Relaxed structures: R3c LiNbO3(11-20) on I4/mmm Sr4As2O(101)

2 cells of LiNbO3(11-20) on 2 of Sr4As2O(101), with [1-100] along [1-1-1]; the film is strained by +2.2% and −1.3% in the plane and +0.1% along its normal. The learned potential PET-MAD placed the film on the substrate, for up to three pairs of terminations. DFT then relaxed up to 6 Å on each side of the interface, with the rest of the substrate held and the rest of the film rigid, and the same atoms of each slab alone.

The strained slab of R3c LiNbO3(11-20) alone (32 Li, 32 Nb and 96 O atoms), relaxed in r2SCAN+rVV10:
160
Lattice="2.4194 8.5025 0 -9.6777 0 0 0 0 33.6" pbc="T T F"
Li -3.843 0.088 6.62
O -1.046 6.597 6.61
Li -3.017 6.457 6.68
O -3.317 8.389 6.829
O -3.546 4.686 7.066
O -9.539 0.404 7.226
O -7.944 6.076 7.445
O -4.149 1.896 7.458
O -1.03 3.96 7.924
Nb -0.134 5.683 7.857
Nb -3.075 3.301 8.072
Li -0.164 2.119 8.175
Li -6.909 4.484 8.207
Nb -5.987 0.911 8.316
Nb -6.771 7.526 8.268
O -6.756 2.609 8.702
O -5.7 5.776 8.942
O -5.047 8.363 8.917
O -1.915 1.68 9.044
O -0.551 6.78 9.266
O 1.217 4.646 9.628
O -4.823 0.521 9.788
O -3.784 3.716 9.755
O 2.013 7.858 9.825
O -9.135 1.896 10.068
O -3.088 6.232 10.1
Nb -7.9 3.237 10.647
Nb -4.868 5.418 10.553
Nb -1.27 1.152 10.668
Li 0.968 6.404 10.664
Li -8.075 0.203 10.775
Li -4.919 2.383 10.792
Nb -1.82 7.46 10.767
Li -2.133 4.442 10.857
O -6.104 4.061 11.181
O -0.14 8.412 11.379
O -6.846 1.519 11.59
O -0.883 5.767 11.639
O -5.396 6.843 11.644
O -1.74 2.651 11.695
O 0.073 0.471 12.285
O 0.978 3.659 12.289
O -3.586 4.704 12.273
O -2.663 7.873 12.377
O -4.322 1.961 12.595
O 1.727 6.213 12.595
Li -3.205 0.151 13.249
Nb -6.085 1.099 13.244
Li -6.835 4.402 13.249
Nb -0.037 5.351 13.244
Li -0.178 2.27 13.266
Nb -3.061 3.224 13.274
Li -3.807 6.521 13.266
Nb -6.69 7.476 13.274
O -1.301 4.091 13.922
O -4.93 8.343 13.922
O -2.06 1.506 14.172
O -6.578 2.597 14.243
O -5.689 5.757 14.172
O -0.529 6.848 14.243
O -4.764 0.471 14.832
O 1.285 4.722 14.832
O -3.875 3.63 14.904
O 2.174 7.882 14.904
O 0.517 1.961 15.153
O -3.112 6.213 15.153
Li -8.044 0.151 15.807
Nb -1.247 1.099 15.801
Li -5.017 2.27 15.824
Nb -7.9 3.224 15.832
Li -1.996 4.402 15.807
Nb -4.876 5.351 15.801
Li 1.031 6.521 15.824
Nb -1.851 7.476 15.832
O -6.14 4.091 16.479
O -0.091 8.343 16.479
O -6.899 1.506 16.729
O -0.85 5.757 16.729
O -1.739 2.597 16.8
O -5.368 6.848 16.8
O 0.075 0.471 17.39
O -3.554 4.722 17.39
O 0.964 3.63 17.461
O -2.665 7.882 17.461
O -4.322 1.961 17.711
O 1.727 6.213 17.711
Li -3.205 0.151 18.365
Nb -6.085 1.099 18.359
Li -0.178 2.27 18.381
Nb -3.061 3.224 18.389
Li -6.835 4.402 18.365
Nb -0.037 5.351 18.359
Li -3.807 6.521 18.381
Nb -6.69 7.476 18.389
O -1.301 4.091 19.037
O -4.93 8.343 19.037
O -2.06 1.506 19.287
O -5.689 5.757 19.287
O -6.578 2.597 19.358
O -0.529 6.848 19.358
O -4.764 0.471 19.947
O 1.285 4.722 19.947
O -3.875 3.63 20.019
O 2.174 7.882 20.019
O 0.517 1.961 20.268
O -3.112 6.213 20.268
Li -8.044 0.151 20.922
Nb -1.247 1.099 20.917
Li -5.017 2.27 20.939
Nb -7.9 3.224 20.947
Li -1.996 4.402 20.922
Nb -4.876 5.351 20.917
Li 1.031 6.521 20.939
Nb -1.851 7.476 20.947
O -6.14 4.091 21.594
O -0.091 8.343 21.594
O -6.886 1.522 21.857
O -1.748 2.594 21.91
O -0.838 5.773 21.857
O -5.377 6.846 21.91
O 0.041 0.537 22.546
O -3.588 4.788 22.546
O 0.89 3.637 22.559
O -2.739 7.888 22.559
O -4.316 2.008 22.826
O 1.733 6.259 22.826
Li -3.19 0.288 23.408
Li -0.343 2.297 23.36
Li -6.819 4.54 23.408
Li -3.972 6.548 23.36
Nb -6.025 0.986 23.481
Nb 0.024 5.237 23.481
Nb -3.169 3.312 23.601
Nb -6.798 7.563 23.601
O -1.384 4.188 24.186
O -5.013 8.44 24.186
O -6.608 2.738 24.29
O -0.56 6.989 24.29
O -2.05 1.649 24.37
O -5.679 5.901 24.37
O -4.844 0.455 24.997
O 1.205 4.707 24.997
O -4.001 3.655 25.215
O 2.048 7.907 25.215
O -9.113 1.923 25.868
Nb -7.494 3.043 25.905
O -3.065 6.175 25.868
Nb -1.445 7.295 25.905
Nb -1.36 1.34 26.057
Nb -4.989 5.591 26.057
Li -7.787 0.265 26.225
Li -4.711 1.942 26.207
Li -1.738 4.516 26.225
Li 1.337 6.194 26.207
O -2.763 0.194 26.755
O -6.614 1.764 26.824
O -6.392 4.445 26.755
O -0.565 6.016 26.824
O -1.803 2.78 26.964
O -5.433 7.031 26.964
